Relaxed structures from a DFT study of Ru on Al's site in AlN (P63mc)

They can include metastable forms and reference structures, such as a clean host or a free molecule. Learned potentials proposed many of the starting structures, and made any amorphous part.

A periodic cell (Al149N150Ru, charge +1), relaxed in r2SCAN:
300
Lattice="15.5355 0 0 -7.7677 13.4541 0 0 0 14.9367" pbc="T T T"
Al 0.009 1.8 0.002
Al 3.106 1.796 0.001
Al 6.202 1.8 0.002
Al 9.278 1.834 0.025
Al 12.469 1.834 0.025
Al -1.549 4.493 0.002
Al 1.554 4.484 0.001
Al 4.658 4.484 0.001
Al 7.76 4.493 0.002
Al 10.873 4.493 0.003
Al -3.11 7.177 0.001
Al -0.006 7.166 0.002
Al 3.106 7.164 0.002
Al 6.217 7.166 0.002
Al 9.321 7.177 0.001
Al 1.538 9.81 0.025
Al 4.673 9.81 0.025
Al -4.662 9.865 0.001
Al -1.562 9.862 0.003
Al 7.774 9.862 0.003
Al -6.205 12.558 0.002
Al -3.119 12.558 0.002
Al -0.057 12.574 0.025
Al 6.269 12.574 0.025
N -0.002 1.794 1.901
N 3.106 1.794 1.9
N 6.213 1.794 1.901
N 9.315 1.798 1.907
N 12.432 1.798 1.907
N -1.555 4.485 1.901
N 1.552 4.485 1.9
N 4.659 4.485 1.9
N 7.766 4.485 1.901
N 10.873 4.484 1.902
N -3.108 7.176 1.9
N -0.002 7.175 1.901
N 3.106 7.176 1.901
N 6.213 7.175 1.901
N 9.32 7.176 1.9
N -4.662 9.867 1.9
N -1.554 9.867 1.902
N 1.551 9.86 1.906
N 4.66 9.86 1.906
N 7.766 9.867 1.902
N -6.215 12.557 1.901
N -3.109 12.557 1.901
N -0.007 12.56 1.907
N 3.106 12.557 1.877
N 6.219 12.56 1.906
Al 1.554 0.898 2.493
Al 4.657 0.898 2.493
Al 7.761 0.9 2.504
Al 10.873 0.912 2.486
Al 13.986 0.9 2.504
Al 0 3.589 2.493
Al 3.106 3.588 2.491
Al 6.211 3.589 2.493
Al 9.319 3.597 2.5
Al 12.428 3.597 2.5
Al -1.556 6.279 2.493
Al 1.552 6.277 2.493
Al 4.66 6.277 2.493
Al 7.767 6.279 2.493
Al 10.873 6.281 2.492
Al -3.111 8.968 2.492
Al -0.009 8.964 2.5
Al 3.106 8.963 2.504
Al 6.22 8.964 2.5
Al 9.322 8.968 2.492
Al -4.662 11.659 2.493
Al -1.563 11.657 2.5
Al 1.54 11.653 2.486
Al 4.672 11.653 2.486
Al 7.775 11.657 2.5
N 1.552 0.897 4.391
N 4.66 0.897 4.391
N 7.767 0.897 4.397
N 10.873 0.891 4.383
N 13.98 0.897 4.397
N -0.002 3.588 4.391
N 3.106 3.588 4.39
N 6.213 3.588 4.391
N 9.321 3.587 4.395
N 12.426 3.587 4.395
N -1.555 6.279 4.391
N 1.552 6.279 4.391
N 4.659 6.279 4.391
N 7.766 6.279 4.391
N 10.873 6.279 4.39
N -3.108 8.97 4.39
N -0.001 8.971 4.395
N 3.106 8.97 4.397
N 6.212 8.971 4.395
N 9.32 8.97 4.39
N -4.662 11.66 4.391
N -1.554 11.66 4.395
N 1.557 11.663 4.383
N 4.654 11.663 4.383
N 7.765 11.66 4.395
Al 0.001 1.796 4.983
Al 3.106 1.795 4.981
Al 6.21 1.796 4.983
Al 9.32 1.794 4.984
Al 12.426 1.794 4.984
Al -1.553 4.486 4.983
Al 1.553 4.485 4.981
Al 4.659 4.485 4.981
Al 7.765 4.486 4.982
Al 10.873 4.487 4.984
Al -3.109 7.176 4.981
Al -0.001 7.174 4.982
Al 3.106 7.172 4.983
Al 6.213 7.174 4.982
Al 9.32 7.176 4.981
Al -4.662 9.866 4.981
Al -1.557 9.865 4.984
Al 1.552 9.867 4.984
Al 4.66 9.867 4.984
Al 7.769 9.865 4.984
Al -6.214 12.558 4.983
Al -3.11 12.558 4.983
Al -0.001 12.557 4.984
Al 3.106 12.557 4.989
Al 6.213 12.557 4.984
N -0.001 1.794 6.881
N 3.106 1.794 6.88
N 6.212 1.794 6.881
N 9.323 1.792 6.885
N 12.424 1.792 6.885
N -1.554 4.485 6.881
N 1.552 4.485 6.88
N 4.659 4.485 6.88
N 7.766 4.485 6.881
N 10.873 4.486 6.881
N -3.109 7.176 6.88
N -0.001 7.175 6.881
N 3.106 7.175 6.881
N 6.212 7.175 6.881
N 9.32 7.176 6.88
N -4.662 9.866 6.88
N -1.556 9.866 6.881
N 1.552 9.87 6.885
N 4.659 9.87 6.885
N 7.767 9.866 6.881
N -6.216 12.558 6.881
N -3.108 12.558 6.881
N 0.002 12.555 6.885
N 3.106 12.557 6.889
N 6.21 12.555 6.885
Al 1.553 0.898 7.469
Al 4.658 0.898 7.469
Al 7.764 0.898 7.467
Al 10.873 0.897 7.478
Al 13.983 0.898 7.467
Al 0 3.589 7.469
Al 3.106 3.588 7.469
Al 6.212 3.589 7.469
Al 9.32 3.591 7.468
Al 12.427 3.591 7.468
Al -1.555 6.279 7.469
Al 1.552 6.277 7.469
Al 4.659 6.277 7.469
Al 7.767 6.279 7.469
Al 10.873 6.28 7.469
Al -3.11 8.969 7.469
Al -0.004 8.968 7.468
Al 3.106 8.967 7.467
Al 6.215 8.968 7.468
Al 9.321 8.969 7.469
Al -4.662 11.66 7.469
Al -1.558 11.659 7.468
Al 1.552 11.661 7.478
Al 4.659 11.661 7.478
Al 7.769 11.659 7.468
N 1.553 0.897 9.369
N 4.659 0.897 9.369
N 7.764 0.899 9.367
N 10.873 0.893 9.39
N 13.983 0.899 9.367
N -0.001 3.588 9.369
N 3.106 3.588 9.369
N 6.212 3.588 9.369
N 9.32 3.59 9.368
N 12.427 3.59 9.368
N -1.556 6.279 9.368
N 1.552 6.278 9.369
N 4.659 6.278 9.369
N 7.767 6.279 9.368
N 10.873 6.279 9.369
N -3.109 8.969 9.369
N -0.003 8.968 9.368
N 3.106 8.966 9.367
N 6.215 8.968 9.368
N 9.32 8.969 9.369
N -4.662 11.66 9.368
N -1.557 11.659 9.368
N 1.555 11.662 9.39
N 4.656 11.662 9.39
N 7.768 11.659 9.368
Al 9.311 1.801 9.949
Al 12.436 1.801 9.949
Al 1.55 9.855 9.949
Al 4.661 9.855 9.949
Al -0.012 12.562 9.949
Al 6.224 12.562 9.949
Al 0.003 1.796 9.957
Al 3.106 1.795 9.957
Al 6.209 1.796 9.957
Al -1.553 4.487 9.955
Al 1.553 4.484 9.957
Al 4.658 4.484 9.957
Al 7.764 4.487 9.955
Al 10.873 4.488 9.955
Al -3.109 7.176 9.957
Al -0.002 7.173 9.955
Al 3.106 7.171 9.957
Al 6.214 7.173 9.955
Al 9.32 7.176 9.957
Al -4.662 9.866 9.957
Al -1.557 9.865 9.955
Al 7.769 9.865 9.955
Al -6.213 12.558 9.955
Al -3.111 12.558 9.955
Al 3.106 12.557 9.968
N 0 1.795 11.859
N 3.106 1.795 11.858
N 6.211 1.795 11.859
N 9.31 1.801 11.851
N 12.437 1.801 11.851
N -1.552 4.487 11.856
N 1.553 4.484 11.858
N 4.659 4.484 11.858
N 7.764 4.487 11.856
N 10.873 4.485 11.858
N -3.108 7.176 11.858
N -0.002 7.173 11.856
N 3.106 7.174 11.859
N 6.213 7.173 11.856
N 9.32 7.176 11.858
N -4.662 9.867 11.858
N -1.555 9.867 11.858
N 1.551 9.854 11.851
N 4.66 9.854 11.851
N 7.766 9.867 11.858
N -6.213 12.559 11.856
N -3.111 12.559 11.856
N -0.013 12.563 11.851
N 3.106 12.557 11.932
N 6.224 12.563 11.851
Al 1.555 0.898 12.445
Al 4.656 0.898 12.445
Al 7.759 0.901 12.443
Al 10.873 0.938 12.398
Al 13.987 0.901 12.443
Al 0.001 3.59 12.445
Al 3.106 3.588 12.446
Al 6.211 3.59 12.445
Al 9.316 3.598 12.442
Al 12.431 3.598 12.442
Al -1.556 6.279 12.444
Al 1.551 6.276 12.445
Al 4.66 6.276 12.445
Al 7.767 6.279 12.444
Al 10.873 6.281 12.446
Al -3.111 8.968 12.446
Al -0.008 8.961 12.442
Al 3.106 8.962 12.443
Al 6.22 8.961 12.442
Al 9.322 8.968 12.446
Al 1.516 11.64 12.398
Al 4.695 11.64 12.398
Al -4.662 11.659 12.444
Al -1.566 11.659 12.442
Al 7.777 11.659 12.442
N 1.553 0.896 14.347
N 4.659 0.896 14.347
N 7.767 0.897 14.349
N 13.98 0.897 14.349
N 10.873 0.998 14.32
N -0.002 3.589 14.347
N 3.106 3.588 14.347
N 6.213 3.589 14.347
N 9.317 3.599 14.344
N 12.43 3.599 14.344
N -1.557 6.28 14.345
N 1.551 6.279 14.347
N 4.661 6.279 14.347
N 7.769 6.28 14.345
N 10.873 6.28 14.347
N -3.11 8.969 14.347
N -0.01 8.962 14.344
N 3.106 8.97 14.349
N 6.221 8.962 14.344
N 9.321 8.969 14.347
N 1.465 11.61 14.32
N 4.746 11.61 14.32
N -4.662 11.658 14.345
N -1.566 11.657 14.344
N 7.778 11.657 14.344
Ru 3.106 12.557 14.757

A periodic cell (Al149N150Ru, net moment 1 μB), relaxed in r2SCAN:
300
Lattice="15.5355 0 0 -7.7677 13.4541 0 0 0 14.9367" pbc="T T T"
Al -0.001 1.795 0.001
Al 3.106 1.795 0.001
Al 12.428 1.795 0.001
Al -1.554 4.485 0.001
Al 1.553 4.485 0.001
Al 7.767 4.487 0.007
Al -3.109 7.176 -0.001
Al -0.001 7.176 0
Al 3.107 7.176 -0.001
Al 6.218 7.173 0.008
Al 9.316 7.173 0.008
Al -1.554 9.866 0.002
Al 1.553 9.866 0.002
Al -6.215 12.559 0
Al -3.108 12.556 0
Al -0.001 12.555 0.002
Al 3.107 12.556 0
Al 6.214 12.559 0
N -0.001 1.796 1.901
N 3.106 1.795 1.9
N 6.214 1.789 1.896
N 9.32 1.789 1.896
N 12.428 1.795 1.9
N -1.554 4.486 1.901
N 1.553 4.486 1.901
N 4.658 4.484 1.895
N 7.767 4.489 1.918
N 10.876 4.484 1.895
N -3.108 7.177 1.898
N -0.001 7.176 1.9
N 3.107 7.177 1.898
N 6.222 7.171 1.92
N 9.312 7.171 1.92
N -4.66 9.867 1.896
N -1.554 9.865 1.901
N 1.553 9.865 1.901
N 4.659 9.867 1.896
N 7.767 9.872 1.891
N -6.214 12.56 1.899
N -3.107 12.556 1.899
N -0.001 12.555 1.902
N 3.106 12.556 1.899
N 6.213 12.56 1.899
Al 1.553 0.899 2.49
Al 4.659 0.895 2.487
Al 7.767 0.895 2.49
Al 10.876 0.895 2.487
Al 13.981 0.899 2.49
Al -0.001 3.589 2.49
Al 3.106 3.588 2.49
Al 6.206 3.581 2.483
Al 9.328 3.581 2.483
Al 12.429 3.588 2.49
Al -1.554 6.279 2.489
Al 1.553 6.279 2.489
Al 4.655 6.276 2.487
Al 7.767 6.273 2.525
Al 10.879 6.276 2.487
Al -3.109 8.97 2.49
Al -0.001 8.969 2.49
Al 3.108 8.97 2.49
Al 6.215 8.979 2.482
Al 9.319 8.979 2.482
Al -4.662 11.662 2.487
Al -1.555 11.659 2.49
Al 1.553 11.659 2.49
Al 4.661 11.662 2.487
Al 7.767 11.665 2.487
N 1.552 0.901 4.389
N 4.655 0.892 4.385
N 7.767 0.894 4.391
N 10.88 0.892 4.385
N 13.982 0.901 4.389
N -0.001 3.59 4.39
N 3.106 3.589 4.391
N 6.198 3.572 4.375
N 9.336 3.572 4.375
N 12.428 3.589 4.391
N -1.553 6.279 4.388
N 1.551 6.279 4.388
N 4.653 6.276 4.383
N 10.881 6.276 4.383
N -3.111 8.97 4.391
N -0.001 8.97 4.39
N 3.109 8.971 4.391
N 6.216 8.988 4.374
N 9.318 8.988 4.374
N -4.663 11.665 4.386
N -1.555 11.659 4.39
N 1.554 11.659 4.39
N 4.662 11.665 4.386
N 7.767 11.67 4.387
N 7.767 6.267 4.491
Al -0.001 1.797 4.979
Al 3.106 1.794 4.979
Al 6.207 1.781 4.981
Al 9.328 1.781 4.981
Al 12.428 1.794 4.979
Al 7.767 4.416 4.97
Al -1.554 4.486 4.979
Al 1.553 4.486 4.979
Al 4.661 4.484 4.979
Al 10.873 4.484 4.979
Al -3.103 7.176 4.98
Al -0.001 7.176 4.979
Al 3.102 7.176 4.98
Al 6.18 7.207 4.969
Al 9.354 7.206 4.969
Al -4.661 9.876 4.981
Al -1.555 9.866 4.981
Al 1.553 9.866 4.981
Al 4.66 9.876 4.981
Al 7.767 9.878 4.977
Al -6.214 12.563 4.978
Al -3.11 12.556 4.979
Al -0.001 12.553 4.981
Al 3.108 12.556 4.979
Al 6.213 12.563 4.978
N 7.767 4.234 6.842
N 6.091 7.291 6.847
N 9.443 7.291 6.848
N -0.001 1.799 6.88
N 3.105 1.796 6.881
N 6.193 1.75 6.879
N 9.341 1.75 6.879
N 12.429 1.796 6.881
N -1.554 4.487 6.88
N 1.553 4.487 6.88
N 4.666 4.484 6.882
N 10.868 4.484 6.882
N -3.094 7.178 6.879
N -0.001 7.176 6.879
N 3.092 7.178 6.879
N -4.651 9.893 6.88
N -1.554 9.865 6.88
N 1.552 9.865 6.88
N 4.649 9.893 6.88
N 7.767 9.891 6.877
N -0.001 12.547 6.88
N -6.213 12.567 6.88
N -3.109 12.552 6.878
N 3.108 12.552 6.878
N 6.212 12.567 6.88
Ru 7.767 6.223 7.247
Al 1.551 0.904 7.47
Al 4.648 0.88 7.474
Al 7.767 0.886 7.468
Al 10.886 0.88 7.474
Al 13.983 0.904 7.47
Al 6.184 3.527 7.489
Al 9.35 3.527 7.489
Al -0.001 3.591 7.47
Al 3.104 3.589 7.47
Al 12.43 3.589 7.47
Al -1.549 6.28 7.471
Al 1.547 6.28 7.471
Al 4.635 6.28 7.482
Al 10.898 6.28 7.482
Al -3.11 8.974 7.469
Al -0.001 8.969 7.469
Al 3.109 8.974 7.469
Al 6.208 9.023 7.487
Al 9.325 9.023 7.487
Al -4.66 11.672 7.473
Al -1.555 11.657 7.469
Al 1.554 11.657 7.469
Al 4.658 11.672 7.473
Al 7.767 11.679 7.471
N 1.552 0.901 9.371
N 4.655 0.892 9.375
N 7.767 0.892 9.371
N 10.879 0.892 9.375
N 13.982 0.901 9.371
N -0.001 3.59 9.37
N 3.106 3.589 9.37
N 6.204 3.571 9.379
N 9.33 3.571 9.379
N 12.428 3.589 9.37
N -1.554 6.28 9.372
N 1.552 6.28 9.372
N 4.655 6.276 9.372
N 7.767 6.263 9.356
N 10.879 6.276 9.372
N -3.11 8.97 9.37
N -0.001 8.969 9.37
N 3.108 8.97 9.37
N 6.214 8.983 9.378
N 9.32 8.983 9.378
N -4.663 11.664 9.374
N -1.556 11.659 9.37
N 1.554 11.659 9.37
N 4.661 11.664 9.374
N 7.767 11.667 9.372
Al 7.767 4.474 9.937
Al 6.219 7.176 9.931
Al 9.315 7.176 9.931
Al -0.001 1.797 9.96
Al 3.106 1.795 9.961
Al 6.212 1.782 9.967
Al 9.322 1.782 9.967
Al 12.428 1.795 9.961
Al -1.554 4.486 9.96
Al 1.553 4.486 9.96
Al 4.66 4.483 9.964
Al 10.874 4.483 9.964
Al -3.107 7.177 9.962
Al -0.001 7.176 9.961
Al 3.106 7.177 9.962
Al -4.66 9.87 9.965
Al -1.555 9.865 9.958
Al 1.553 9.865 9.958
Al 4.658 9.87 9.965
Al 7.767 9.874 9.968
Al -6.215 12.562 9.961
Al -3.108 12.554 9.963
Al -0.001 12.553 9.959
Al 3.107 12.554 9.963
Al 6.214 12.562 9.961
N 7.767 4.483 11.849
N 6.218 7.174 11.845
N 9.317 7.174 11.845
N -0.001 1.796 11.86
N 3.106 1.795 11.861
N 6.214 1.789 11.865
N 9.321 1.789 11.865
N 12.428 1.795 11.861
N -1.554 4.485 11.86
N 1.553 4.485 11.86
N 4.66 4.484 11.863
N 10.874 4.484 11.863
N -3.109 7.175 11.861
N -0.001 7.175 11.861
N 3.108 7.175 11.861
N -4.661 9.866 11.863
N -1.554 9.865 11.859
N 1.553 9.865 11.859
N 4.66 9.866 11.863
N 7.767 9.869 11.866
N -6.215 12.559 11.861
N -3.108 12.555 11.862
N -0.001 12.554 11.859
N 3.106 12.555 11.862
N 6.213 12.559 11.861
Al 1.553 0.899 12.449
Al 13.982 0.899 12.449
Al -0.001 3.589 12.449
Al 3.106 3.588 12.449
Al 6.216 3.587 12.446
Al 9.318 3.587 12.446
Al 12.428 3.588 12.449
Al -1.555 6.279 12.449
Al 1.554 6.279 12.449
Al 4.665 6.28 12.445
Al 7.767 6.276 12.441
Al 10.869 6.28 12.445
Al -3.107 8.969 12.449
Al -0.001 8.969 12.449
Al 3.106 8.969 12.449
Al 6.214 8.965 12.445
Al 9.32 8.965 12.445
Al -4.662 11.66 12.45
Al -1.554 11.658 12.449
Al 1.553 11.658 12.449
Al 4.661 11.66 12.45
Al 7.767 11.663 12.45
Al 4.658 0.895 12.45
Al 7.767 0.892 12.451
Al 10.876 0.895 12.45
N 1.552 0.899 14.349
N 4.659 0.896 14.349
N 7.767 0.894 14.349
N 10.876 0.896 14.349
N 13.982 0.899 14.349
N -0.001 3.589 14.349
N 3.106 3.588 14.348
N 12.428 3.588 14.348
N -1.555 6.279 14.348
N 1.553 6.279 14.348
N 4.664 6.281 14.349
N 7.767 6.277 14.347
N 10.87 6.281 14.349
N -3.107 8.969 14.348
N -0.001 8.969 14.348
N 3.106 8.969 14.348
N 6.214 8.965 14.349
N 9.32 8.965 14.349
N -4.663 11.66 14.348
N -1.554 11.659 14.349
N 1.553 11.659 14.349
N 4.661 11.66 14.348
N 7.767 11.663 14.348
N 6.216 3.588 14.35
N 9.318 3.588 14.35
Al 6.214 1.791 14.934
Al 9.32 1.791 14.934
Al 4.66 4.485 14.933
Al 10.874 4.485 14.933
Al -4.661 9.866 14.934
Al 4.66 9.866 14.934
Al 7.767 9.868 14.931

A periodic cell (Al149N150Ru, charge -1, net moment 2 μB), relaxed in r2SCAN:
300
Lattice="15.5355 0 0 -7.7677 13.4541 0 0 0 14.9367" pbc="T T T"
Al 0.004 1.797 0.001
Al 3.106 1.798 0.003
Al 6.208 1.797 0.001
Al 9.3 1.826 0.009
Al 12.447 1.826 0.009
Al -1.544 4.496 0.006
Al 1.555 4.483 0.003
Al 4.656 4.483 0.003
Al 7.756 4.496 0.006
Al -3.107 7.175 0
Al -0.006 7.161 0.006
Al 3.106 7.17 0.001
Al 6.217 7.161 0.006
Al 9.319 7.175 0
Al 1.535 9.834 0.01
Al 4.677 9.834 0.009
Al -4.662 9.868 0
Al -6.201 12.561 0.006
Al -3.123 12.561 0.006
Al -0.038 12.559 0.01
Al 6.25 12.559 0.009
N 0.003 1.797 1.904
N 3.106 1.796 1.904
N 6.208 1.797 1.904
N 9.308 1.806 1.909
N 12.439 1.806 1.909
N -1.549 4.489 1.909
N 1.554 4.484 1.904
N 4.657 4.484 1.904
N 7.761 4.489 1.909
N 10.873 4.486 1.903
N -3.108 7.175 1.903
N -0.002 7.169 1.909
N 3.106 7.171 1.904
N 6.214 7.169 1.909
N 9.319 7.175 1.903
N 1.548 9.85 1.909
N 4.663 9.85 1.909
N -4.662 9.867 1.903
N -1.556 9.866 1.903
N 7.768 9.866 1.903
N -6.209 12.56 1.909
N -3.115 12.56 1.909
N -0.018 12.562 1.909
N 3.106 12.557 1.926
N 6.229 12.562 1.909
Al 1.553 0.898 2.492
Al 4.659 0.898 2.492
Al 7.767 0.897 2.491
Al 10.873 0.891 2.451
Al 13.98 0.897 2.491
Al 0 3.588 2.492
Al 3.106 3.588 2.493
Al 6.212 3.588 2.492
Al 9.319 3.591 2.491
Al 12.428 3.591 2.491
Al -1.555 6.279 2.495
Al 1.553 6.278 2.492
Al 4.659 6.278 2.492
Al 7.767 6.279 2.495
Al 10.873 6.278 2.488
Al -3.108 8.97 2.488
Al -0.003 8.967 2.491
Al 3.106 8.97 2.491
Al 6.214 8.967 2.491
Al 9.319 8.97 2.488
Al -4.662 11.66 2.495
Al -1.558 11.66 2.491
Al 1.557 11.663 2.451
Al 4.654 11.663 2.451
Al 7.769 11.66 2.491
N 1.553 0.898 4.393
N 4.658 0.898 4.393
N 7.764 0.898 4.395
N 10.873 0.901 4.377
N 13.983 0.898 4.395
N 0 3.589 4.393
N 3.106 3.588 4.393
N 6.212 3.589 4.393
N 9.319 3.592 4.394
N 12.428 3.592 4.394
N -1.556 6.279 4.395
N 1.552 6.277 4.393
N 4.659 6.277 4.393
N 7.767 6.279 4.395
N 10.873 6.28 4.39
N -3.11 8.969 4.39
N -0.004 8.967 4.394
N 3.106 8.967 4.395
N 6.216 8.967 4.394
N 9.321 8.969 4.39
N -4.662 11.659 4.395
N -1.558 11.659 4.394
N 1.549 11.659 4.377
N 4.662 11.659 4.377
N 7.77 11.659 4.394
Al -0.002 1.794 4.979
Al 3.106 1.794 4.981
Al 6.213 1.794 4.979
Al 9.325 1.792 4.971
Al 12.422 1.792 4.971
Al -1.555 4.485 4.98
Al 1.552 4.485 4.981
Al 4.659 4.485 4.981
Al 7.767 4.485 4.98
Al 10.873 4.486 4.978
Al -3.109 7.176 4.98
Al -0.001 7.176 4.98
Al 3.106 7.176 4.979
Al 6.213 7.176 4.98
Al 9.321 7.176 4.98
Al -4.662 9.865 4.98
Al -1.556 9.866 4.978
Al 1.552 9.872 4.971
Al 4.66 9.872 4.971
Al 7.767 9.866 4.978
Al -6.216 12.557 4.98
Al -3.108 12.557 4.98
Al 0.003 12.554 4.971
Al 3.106 12.557 4.955
Al 6.208 12.554 4.971
N 0 1.795 6.878
N 3.106 1.795 6.88
N 6.211 1.795 6.878
N 9.323 1.793 6.877
N 12.424 1.793 6.877
N -1.554 4.485 6.879
N 1.553 4.485 6.88
N 4.659 4.485 6.88
N 7.766 4.485 6.879
N 10.873 4.487 6.878
N -3.109 7.176 6.881
N -0.001 7.175 6.879
N 3.106 7.174 6.878
N 6.213 7.175 6.879
N 9.321 7.176 6.881
N -4.662 9.866 6.881
N -1.557 9.865 6.878
N 1.551 9.87 6.877
N 4.66 9.87 6.877
N 7.768 9.865 6.878
N -6.215 12.558 6.879
N -3.109 12.558 6.879
N 0.001 12.555 6.877
N 3.106 12.557 6.867
N 6.211 12.555 6.877
Al 1.552 0.897 7.469
Al 4.66 0.897 7.469
Al 7.767 0.897 7.461
Al 10.873 0.89 7.471
Al 13.98 0.897 7.461
Al -0.002 3.587 7.469
Al 3.106 3.588 7.47
Al 6.213 3.587 7.469
Al 9.321 3.587 7.465
Al 12.426 3.587 7.465
Al -1.555 6.279 7.469
Al 1.552 6.279 7.469
Al 4.659 6.279 7.469
Al 7.767 6.279 7.469
Al 10.873 6.278 7.471
Al -3.108 8.97 7.471
Al -0.001 8.971 7.465
Al 3.106 8.97 7.461
Al 6.213 8.971 7.465
Al 9.32 8.97 7.471
Al -4.662 11.66 7.469
Al -1.554 11.66 7.465
Al 1.558 11.664 7.471
Al 4.653 11.664 7.471
Al 7.765 11.66 7.465
N 1.553 0.897 9.367
N 4.659 0.897 9.367
N 7.763 0.899 9.356
N 10.873 0.888 9.38
N 13.984 0.899 9.356
N -0.001 3.588 9.367
N 3.106 3.588 9.369
N 6.212 3.588 9.367
N 9.321 3.59 9.362
N 12.426 3.59 9.362
N -1.556 6.279 9.367
N 1.552 6.278 9.367
N 4.659 6.278 9.367
N 7.767 6.279 9.367
N 10.873 6.279 9.371
N -3.108 8.97 9.371
N -0.004 8.969 9.362
N 3.106 8.966 9.356
N 6.215 8.969 9.362
N 9.32 8.97 9.371
N -4.662 11.659 9.367
N -1.557 11.659 9.362
N 1.56 11.665 9.38
N 4.651 11.665 9.38
N 7.768 11.659 9.362
Al -0.002 1.794 9.958
Al 3.106 1.793 9.959
Al 6.213 1.794 9.958
Al 9.315 1.795 9.953
Al 12.432 1.795 9.953
Al -1.556 4.485 9.958
Al 1.552 4.485 9.959
Al 4.66 4.485 9.959
Al 7.767 4.485 9.958
Al 10.873 4.482 9.961
Al -3.108 7.176 9.961
Al -0.001 7.176 9.958
Al 3.106 7.176 9.958
Al 6.213 7.176 9.958
Al 9.32 7.176 9.961
Al -4.662 9.867 9.961
Al -1.553 9.868 9.961
Al 1.554 9.861 9.953
Al 4.658 9.861 9.953
Al 7.764 9.868 9.961
Al -6.216 12.557 9.958
Al -3.108 12.557 9.958
Al -0.005 12.561 9.953
Al 3.106 12.557 10.007
Al 6.217 12.561 9.953
N 9.304 1.804 11.838
N 12.443 1.804 11.838
N 1.552 9.848 11.838
N 4.66 9.848 11.838
N -0.018 12.566 11.838
N 6.229 12.566 11.838
N 0.003 1.797 11.856
N 3.106 1.795 11.857
N 6.208 1.797 11.856
N -1.551 4.488 11.854
N 1.553 4.484 11.857
N 4.658 4.484 11.857
N 7.762 4.488 11.854
N 10.873 4.483 11.861
N -3.108 7.176 11.86
N -0.002 7.171 11.854
N 3.106 7.171 11.856
N 6.213 7.171 11.854
N 9.32 7.176 11.86
N -4.662 9.867 11.86
N -1.553 9.867 11.861
N 7.765 9.867 11.861
N -6.211 12.559 11.854
N -3.113 12.559 11.854
N 3.106 12.557 11.96
Al 1.553 0.897 12.449
Al 4.659 0.897 12.449
Al 7.767 0.897 12.448
Al 13.98 0.897 12.448
Al -0.001 3.588 12.449
Al 3.106 3.588 12.448
Al 6.213 3.588 12.449
Al -1.553 6.278 12.45
Al 1.552 6.278 12.449
Al 4.66 6.278 12.449
Al 7.765 6.278 12.45
Al 3.106 8.97 12.448
Al -4.662 11.662 12.45
Al 10.874 0.95 12.466
Al 9.314 3.589 12.457
Al 12.433 3.589 12.457
Al 10.873 6.277 12.453
Al -3.107 8.97 12.453
Al 0 8.964 12.457
Al 6.211 8.964 12.457
Al 9.319 8.97 12.453
Al 1.506 11.634 12.466
Al 4.705 11.634 12.466
Al -1.559 11.665 12.457
Al 7.77 11.665 12.457
N 1.559 0.901 14.35
N 4.653 0.901 14.35
N 7.752 0.905 14.346
N 13.995 0.905 14.346
N 10.874 1.181 14.298
N 0.005 3.591 14.35
N 3.106 3.588 14.348
N 6.206 3.591 14.35
N -1.555 6.279 14.349
N 1.552 6.271 14.35
N 4.659 6.271 14.35
N 7.766 6.279 14.349
N 3.106 8.953 14.346
N 1.306 11.518 14.298
N 4.905 11.519 14.298
N -4.662 11.661 14.349
N 9.293 3.628 14.351
N 12.454 3.628 14.351
N 10.873 6.282 14.351
N -0.023 8.926 14.351
N 6.234 8.926 14.351
N -3.111 8.968 14.351
N 9.323 8.968 14.351
N -1.603 11.664 14.351
N 7.815 11.664 14.351
Ru 3.105 12.557 14.724
Al 10.873 4.481 14.933
Al -1.551 9.869 14.933
Al 7.763 9.869 14.933
